Relaxed surfaces of Zr2CB (R-3m)

Miller indices refer to the conventional cell with roughly a = 3.4 Å, c = 16.6 Å. A slab's termination, or an adsorbate's site, needn't be the most stable one. Unless it was free, the lattice is the bulk crystal's, which may come from another functional.

A (11-26) slab (16 B, 16 C and 32 Zr atoms), relaxed in r2SCAN:
64
Lattice="6.8701 0 0 -3.2933 11.1761 0 0 0 26.5694" pbc="T T F"
C 3.911 2.098 7.627
B 4.843 3.214 7.765
Zr 3.607 5.923 8.291
Zr 5.311 0.544 8.351
Zr 2.152 0.592 8.36
Zr 0.367 6.052 8.407
B 5.45 4.517 8.573
B -3.014 10.29 8.785
C 1.916 4.702 9.001
C 0.37 10.309 8.968
Zr 2.023 8.755 9.669
Zr 0.289 3.133 9.803
Zr 3.574 3.071 9.766
Zr -1.303 8.792 9.752
B 3.799 7.167 10.16
C 1.959 1.588 10.337
C 0.312 7.179 10.278
B 5.429 1.592 10.405
Zr -1.381 5.672 11.14
Zr 1.995 5.66 11.104
Zr 0.3 0.098 11.156
Zr 3.642 0.069 11.155
C 0.282 4.119 11.801
C -1.341 9.71 11.822
B 2.107 9.703 11.802
B 3.734 4.156 11.858
Zr 0.314 8.191 12.529
Zr 1.941 2.601 12.564
Zr 5.497 2.63 12.614
Zr 3.862 8.224 12.576
C 0.29 1.09 13.318
B 3.716 1.079 13.305
C -1.37 6.689 13.252
B 2.075 6.701 13.264
Zr 0.293 5.15 13.955
Zr 3.85 5.179 14.005
Zr -1.365 10.732 13.994
Zr 2.183 10.765 14.041
B 2.056 3.624 14.712
C 3.839 9.245 14.748
C 5.508 3.661 14.769
B 0.391 9.253 14.767
Zr 0.302 2.108 15.43
Zr -1.379 7.682 15.413
Zr 2.149 7.711 15.414
Zr 3.796 2.119 15.465
B 0.361 6.188 16.165
C 3.831 6.192 16.232
C 5.479 0.6 16.292
B 1.991 0.612 16.41
Zr -1.368 4.647 16.766
Zr 2.217 4.709 16.804
Zr 3.8 10.164 16.818
Zr 0.474 10.201 16.9
C 3.874 3.077 17.569
C 2.127 8.647 17.601
B -1.359 8.665 17.784
B 0.341 3.263 17.996
Zr 5.423 1.727 18.163
Zr 0.479 7.236 18.219
Zr 3.638 7.188 18.21
Zr 2.184 1.857 18.278
B 0.947 4.566 18.804
C 1.879 5.682 18.943

A (10-11) slab (12 B, 12 C and 24 Zr atoms), relaxed in r2SCAN with the first 24 atoms held:
48
Lattice="5.9905 0 0 1.8884 6.4563 0 0 0 31.5215" pbc="T T F"
C 0.944 1.476 11.806
C 1.888 4.704 11.806
Zr 2.839 2.674 12.538
Zr 3.783 5.902 12.538
B 3.939 0.6 13.242
B 4.884 3.828 13.242
Zr 5.984 1.754 13.946
Zr 6.929 4.982 13.946
C 1.888 2.952 14.677
C 2.833 6.18 14.677
Zr 2.839 0.922 15.409
Zr 3.783 4.15 15.409
B 4.884 2.076 16.113
B 5.828 5.304 16.113
Zr 5.984 0.002 16.817
Zr 6.929 3.23 16.817
C 1.888 1.2 17.548
C 2.833 4.428 17.548
Zr 3.783 2.398 18.28
Zr 4.727 5.626 18.28
B 4.884 0.324 18.984
B 5.828 3.552 18.984
Zr 0.938 1.478 19.688
Zr 1.882 4.706 19.688
B 3.072 2.331 7.689
B 1.669 2.966 7.928
Zr 5.216 1.946 8.342
Zr 6.046 5.365 8.351
C 6.788 3.392 9.013
C 7.811 6.426 8.982
Zr 1.905 1.164 9.725
Zr 2.833 4.429 9.704
B 4.871 5.596 10.233
B 3.956 2.351 10.272
Zr 4.997 0.288 11.131
Zr 5.94 3.537 11.12
C 2.826 2.678 20.446
C 3.77 5.906 20.447
Zr 3.843 0.628 21.103
Zr 4.787 3.857 21.104
B 5.856 1.792 22.011
B 6.801 5.02 22.011
Zr 1.917 2.944 22.499
Zr 2.861 6.172 22.499
C 2.922 0.898 23.307
C 3.866 4.126 23.307
Zr 4.627 2.151 23.861
Zr 5.571 5.379 23.86

A (1 0 -1 10) slab (7 B, 7 C and 14 Zr atoms), relaxed in r2SCAN:
28
Lattice="3.3634 0 0 0 11.2421 0 0 0 25.1408" pbc="T T F"
Zr 0 6.343 7.678
C 1.682 4.97 8.134
B 0 0.998 8.51
Zr 0 3.418 8.79
B 1.682 1.269 8.855
Zr 1.682 8.943 9.142
C 0 7.483 9.579
Zr 1.682 5.869 10.376
Zr 0 0.065 10.649
B 0 4.207 10.994
C 1.682 9.893 11.16
Zr 1.682 2.71 11.8
Zr 0 8.357 11.882
C 0 1.18 12.57
B 1.682 6.801 12.57
Zr 0 5.244 13.259
Zr 1.682 10.891 13.34
C 1.682 3.709 13.981
B 0 9.394 14.147
Zr 0 2.294 14.492
Zr 1.682 7.732 14.765
C 0 6.119 15.562
Zr 1.682 4.659 15.999
B 1.682 1.09 16.286
Zr 0 10.184 16.35
B 0 1.361 16.631
C 1.682 8.631 17.006
Zr 0 7.258 17.463

A (10-17) slab (14 B, 14 C and 28 Zr atoms), relaxed in r2SCAN:
56
Lattice="6.7268 0 0 -1.6817 8.8492 0 0 0 28.0575" pbc="T T F"
Zr 5.037 3.606 8.226
Zr 1.693 3.671 8.242
B 0.002 7.229 8.275
C 0 2.209 8.428
C 3.369 2.2 8.429
B 1.533 7.42 8.812
B 5.201 7.425 8.818
Zr 5.044 0.454 8.893
Zr 1.684 0.631 8.873
Zr 3.368 5.946 9.964
Zr -0.001 5.804 10.076
C 1.705 4.32 10.299
C 5.024 4.315 10.29
Zr -0.005 2.678 10.799
Zr 3.37 2.704 10.798
B 5.044 0.939 11.147
B 1.683 0.964 11.19
Zr 1.674 8.211 11.78
Zr 5.054 8.21 11.779
C 3.364 6.585 12.092
C 0 6.594 12.152
Zr 1.693 4.961 12.624
Zr 5.035 4.961 12.622
B -0.002 3.274 13.093
B 3.366 3.27 13.103
Zr 1.681 1.608 13.605
Zr 5.046 1.6 13.606
C 3.367 0 14.027
C 6.723 0 14.03
Zr 0 7.241 14.452
Zr 3.363 7.249 14.452
B 1.684 5.575 14.965
B 5.043 5.58 14.955
Zr -0.012 3.888 15.434
Zr 3.374 3.888 15.436
C 1.682 2.255 15.906
C 5.044 2.264 15.966
Zr 0.008 0.638 16.277
Zr 3.355 0.639 16.279
B -0.001 7.886 16.868
B 3.364 7.91 16.911
Zr 5.039 6.145 17.26
Zr 1.687 6.171 17.259
C -0.024 4.529 17.759
C 3.384 4.534 17.767
Zr 1.683 3.046 17.982
Zr 5.041 2.903 18.093
B 0.149 1.429 19.246
B 3.207 1.425 19.24
Zr -0.002 8.218 19.185
Zr 3.364 8.396 19.165
C 1.682 6.641 19.629
C 5.04 6.649 19.628
B 1.68 1.62 19.782
Zr -0.011 5.178 19.816
Zr 3.372 5.243 19.831

A (20-25) slab (16 B, 16 C and 32 Zr atoms), relaxed in r2SCAN:
64
Lattice="3.3634 0 0 0 24.6599 0 0 0 25.7101" pbc="T T F"
Zr 1.682 10.159 7.438
C 0 11.617 7.807
Zr 0 21.968 8.159
Zr 1.682 13.078 8.432
C 1.682 23.343 8.374
B 0 14.81 8.645
B 0 8.961 8.715
Zr 0 0.314 8.811
B 1.682 2.031 8.865
Zr 0 3.729 9.219
Zr 1.682 16.466 9.22
B 1.682 8.84 9.379
C 1.682 5.342 9.459
C 0 17.983 9.623
Zr 0 6.822 9.746
Zr 1.682 19.534 10.102
Zr 0 10.902 10.252
B 0 21.234 10.278
C 1.682 12.426 10.631
Zr 1.682 22.957 10.79
Zr 0 14.045 11.101
C 0 24.581 11.075
Zr 1.682 1.537 11.353
B 0 3.287 11.55
B 1.682 15.756 11.479
Zr 1.682 5.02 11.8
Zr 0 17.458 11.923
C 0 6.731 12.001
Zr 1.682 8.353 12.297
C 1.682 19.076 12.322
B 0 10.115 12.536
Zr 0 20.678 12.766
Zr 1.682 11.867 12.944
B 1.682 22.43 13.174
C 0 13.469 13.388
Zr 0 24.192 13.413
C 1.682 1.154 13.709
Zr 1.682 15.087 13.787
Zr 0 2.866 13.91
B 1.682 4.599 14.16
B 0 16.79 14.231
Zr 0 6.348 14.357
C 1.682 7.964 14.635
Zr 1.682 18.5 14.609
Zr 0 9.588 14.921
C 0 20.119 15.079
B 1.682 11.311 15.432
Zr 1.682 21.643 15.458
Zr 0 13.011 15.608
Zr 1.682 1.063 15.965
C 1.682 14.562 16.087
C 0 2.543 16.251
B 0 23.706 16.331
Zr 1.682 4.157 16.491
Zr 0 16.079 16.49
B 0 5.854 16.846
Zr 1.682 7.571 16.899
B 1.682 23.584 16.995
B 1.682 17.735 17.065
C 0 9.202 17.336
Zr 0 19.467 17.278
Zr 1.682 10.577 17.551
C 1.682 20.928 17.903
Zr 0 22.386 18.272

A (20-25) slab (8 B, 8 C and 16 Zr atoms), relaxed in r2SCAN with the first 12 atoms held:
32
Lattice="3.3634 0 0 -1.6817 12.3299 0 0 0 25.4067" pbc="T T F"
C 0 0 10.847
Zr 1.682 1.612 11.213
B 0 3.369 11.516
Zr 1.682 5.127 11.82
C 0 6.738 12.186
Zr 1.682 8.35 12.552
B 0 10.108 12.855
Zr 1.682 11.865 13.158
C 1.682 1.147 13.524
Zr 0 2.758 13.89
B 1.682 4.516 14.194
Zr 0 6.274 14.497
Zr 1.683 10.051 7.543
C 0.001 11.507 7.957
Zr 0 0.588 8.607
B 1.682 2.313 8.709
B 0.001 9.041 8.837
Zr 0 3.944 9.217
C 1.681 5.525 9.512
B 1.681 8.935 9.595
Zr 0 6.973 9.904
Zr 0 10.792 10.509
C 1.682 7.898 14.849
Zr 0 9.54 15.171
B 1.682 11.32 15.703
Zr 1.682 0.75 15.804
C 0 2.343 16.171
Zr 1.682 3.921 16.499
B 0 5.664 16.946
Zr 1.682 7.411 17.073
C 0 9.068 17.547
Zr 1.682 10.446 17.789

A (10-13) slab (24 B, 24 C and 48 Zr atoms), relaxed in r2SCAN:
96
Lattice="6.7268 0 0 -1.6817 19.1153 0 0 0 25.3625" pbc="T T F"
Zr 1.643 9.688 7.608
Zr 5.083 9.688 7.608
C 0 11.174 7.8
C 3.363 11.051 7.912
Zr 1.68 12.707 8.289
Zr 5.045 12.706 8.29
B -0.002 14.449 8.342
B 3.365 14.445 8.296
Zr 1.683 16.173 8.626
Zr 5.043 16.175 8.623
C 0.001 17.782 8.853
C 3.362 17.777 8.852
B 0 8.86 8.997
Zr 0 0.23 9.105
Zr 3.364 0.228 9.105
B 1.682 2.031 9.146
B 5.045 2.032 9.146
Zr 3.363 3.791 9.446
Zr 0 3.744 9.469
C 1.717 5.381 9.67
C 5.01 5.381 9.67
B 1.535 8.827 9.753
B 5.192 8.826 9.753
Zr 3.363 7.008 9.914
Zr 0 6.814 9.968
Zr 3.363 10.613 10.25
Zr 0 10.775 10.376
C 1.689 12.318 10.542
C 5.038 12.318 10.542
Zr 3.363 13.949 10.799
Zr 0 13.969 10.816
B 1.683 15.715 10.963
B 5.044 15.716 10.963
Zr 0 17.472 11.178
Zr 3.363 17.47 11.18
C -1.681 19.106 11.387
C 1.681 19.106 11.386
Zr 1.681 1.621 11.627
Zr 5.046 1.622 11.625
B 0 3.37 11.796
B 3.363 3.371 11.788
Zr 1.694 5.116 12.021
Zr 5.033 5.116 12.021
C 0 6.803 12.221
C 3.363 6.816 12.17
Zr 1.67 8.446 12.455
Zr 5.057 8.446 12.455
B 0 10.235 12.708
B 3.364 10.212 12.655
Zr 1.693 12.001 12.908
Zr 5.034 12.001 12.908
C 3.363 13.643 13.141
C 0 13.63 13.193
Zr 1.67 15.33 13.342
Zr 5.057 15.33 13.342
B 0 17.076 13.574
B 3.363 17.077 13.566
Zr 1.682 18.826 13.736
Zr 5.044 18.825 13.737
C 1.682 1.34 13.977
C 5.045 1.34 13.976
Zr 0 2.976 14.182
Zr 3.363 2.975 14.184
B 1.681 4.732 14.4
B 5.046 4.731 14.4
Zr 3.363 6.478 14.546
Zr 0 6.498 14.563
C 1.674 8.129 14.82
C 5.053 8.129 14.82
Zr 3.363 9.672 14.987
Zr 0 9.833 15.113
Zr 0 13.439 15.448
Zr 3.363 13.633 15.394
B 1.829 11.62 15.609
B 4.898 11.62 15.61
C 1.646 15.066 15.693
C 5.08 15.066 15.692
Zr 0 16.656 15.916
Zr 3.363 16.703 15.894
B 1.682 18.416 16.217
B 5.046 18.415 16.217
Zr 1.681 1.103 16.258
Zr 5.045 1.102 16.258
B 3.364 11.587 16.366
C 0.002 2.67 16.511
C 3.362 2.665 16.51
Zr 1.68 4.274 16.736
Zr 5.047 4.272 16.739
B 3.366 5.997 17.02
B -0.002 6.001 17.067
Zr 1.683 7.739 17.073
Zr 5.045 7.741 17.072
C 0 9.396 17.451
C 3.364 9.272 17.563
Zr 1.72 10.759 17.754
Zr 5.007 10.759 17.755

A (10-13) slab (12 B, 12 C and 24 Zr atoms), relaxed in r2SCAN with the first 18 atoms held:
48
Lattice="3.3634 0 0 -1.6817 19.1153 0 0 0 25.1829" pbc="T T F"
Zr 0 13.933 10.775
B 1.682 15.707 10.954
Zr 0 17.482 11.134
C 0 0 11.386
Zr 1.682 1.633 11.638
B 0 3.408 11.818
Zr 1.682 5.182 11.997
C 0 6.816 12.249
Zr 1.682 8.449 12.502
B 0 10.223 12.681
Zr 1.682 11.998 12.861
C 0 13.631 13.113
Zr 1.682 15.264 13.365
B 0 17.039 13.545
Zr 1.682 18.814 13.724
C 1.682 1.332 13.977
Zr 0 2.965 14.229
B 1.682 4.739 14.408
Zr 1.682 9.829 7.401
C 0 11.323 7.688
Zr 1.682 12.782 8.227
B 0 14.527 8.253
Zr 1.682 16.218 8.613
B 0 8.865 8.751
C 0 17.812 8.823
Zr 0 0.26 9.104
B 1.682 2.047 9.141
Zr 0 3.761 9.475
B 1.682 8.814 9.51
C 1.682 5.383 9.668
Zr 0 6.86 9.941
Zr 0 10.754 10.27
C 1.682 12.313 10.484
Zr 0 6.501 14.586
C 1.682 8.151 14.825
Zr 0 9.813 15.029
B 1.682 11.63 15.439
Zr 0 13.396 15.417
C 1.682 15.01 15.673
Zr 0 16.609 15.889
B 1.682 18.379 16.197
Zr 1.682 1.075 16.267
C 0 2.662 16.53
Zr 1.682 4.287 16.753
B 0 6.055 17.07
Zr 1.682 7.817 17.075
C 0 9.504 17.43
Zr 1.682 10.895 17.578
